Relaxed point defects in Zr4Al3C6 (R3m)

Each is one defect in a periodic cell, named by the atoms that it adds and removes. Nearby atoms may have rearranged, and its site needn't be the most stable one. Unless it was free, the lattice is the bulk crystal's, which may come from another functional.

One interstitial He atom (Al9C18HeZr12), relaxed in r2SCAN with the lattice free:
40
Lattice="0 1.9336 -16.6496 0 -7.7386 16.6491 -5.0326 -18.3798 33.298" pbc="T T T"
C 0 -3.872 -2.716
He -1.673 -4.837 -1.306
Zr -1.673 -6.771 4.317
C -1.673 -8.708 5.583
C -1.673 -6.773 8.325
Zr -3.35 -11.611 9.647
Zr -1.673 -8.707 9.647
C -1.673 -10.643 11.078
Zr -1.673 -6.774 12.296
C -3.345 -11.611 13.934
C -1.673 -8.699 13.935
Al -3.386 -13.564 14.554
Al -1.673 -10.601 14.554
Al -1.673 -8.723 16.463
C -3.351 -13.544 16.629
C -1.673 -10.64 16.63
Al -3.351 -13.545 18.679
Al -1.673 -10.64 18.679
C -3.35 -15.48 19.455
C -1.673 -12.577 19.454
Zr -3.35 -17.412 20.965
C -3.35 -13.544 22.232
Zr -5.028 -18.381 23.643
Zr -3.35 -15.478 23.643
Zr -1.673 -12.575 23.643
C -3.35 -17.414 24.972
C -5.028 -18.381 27.728
C -3.35 -15.479 27.728
Zr -5.028 -20.318 28.936
Zr -3.35 -17.416 28.936
Al -4.992 -18.4 31.203
Al -5.012 -22.24 33.114
Al -3.366 -19.337 33.114
C -5.027 -18.38 33.279
Al -5.027 -24.186 35.328
C -5.028 -20.316 36.105
Zr -5.028 -22.249 37.614
C -5.027 -24.185 38.881
C -5.028 -22.25 41.622
Zr -5.028 -24.186 42.945
